Relaxed surfaces of RbCdHfF7 (Cmcm)

Miller indices refer to the conventional cell with roughly a = 6.9 Å, b = 11.3 Å, c = 8.6 Å. A slab's termination, or an adsorbate's site, needn't be the most stable one. Unless it was free, the lattice is the bulk crystal's, which may come from another functional.

A (010) slab with CO added as an adsorbate (CCd4F28Hf4ORb4), relaxed in r2SCAN with the first 26 atoms held:
42
Lattice="6.8047 0 0 0 8.5039 0 0 0 26.9649" pbc="T T F"
Rb 0 3.993 6.983
F 3.402 3.076 7.058
F 1.435 2.068 8.281
F 5.369 2.068 8.281
F 1.279 6.155 8.405
F 5.525 6.155 8.405
F 3.402 0.224 8.844
Hf 3.402 2.282 8.878
Cd 3.402 6.493 9.014
F 3.402 4.263 9.396
F 0 4.242 9.87
F 0 8.244 9.975
Cd 0 1.959 10.118
Hf 0 6.254 10.103
F 2.176 2.166 10.6
F 4.629 2.166 10.6
F 1.957 6.553 10.742
F 4.848 6.553 10.742
F 0 5.804 12.077
Rb 3.402 0.112 12.222
Rb 3.402 4.364 12.243
F 0 1.552 12.388
F 1.957 2.301 13.723
F 4.848 2.301 13.723
F 2.176 6.418 13.865
F 4.629 6.418 13.865
Cd 0.013 6.205 14.343
Hf 6.802 1.997 14.355
F 0.013 3.991 14.494
F 6.75 8.481 14.574
F 3.426 0.016 15.03
Cd 3.403 2.252 15.474
F 3.338 4.502 15.619
Hf 3.419 6.554 15.575
F 1.241 1.846 16.05
F 5.546 1.922 16.054
F 5.379 6.223 16.167
F 1.466 6.432 16.218
F 3.535 7.411 17.385
Rb 6.606 8.237 17.454
C 3.103 1.828 17.966
O 2.66 1.58 18.969
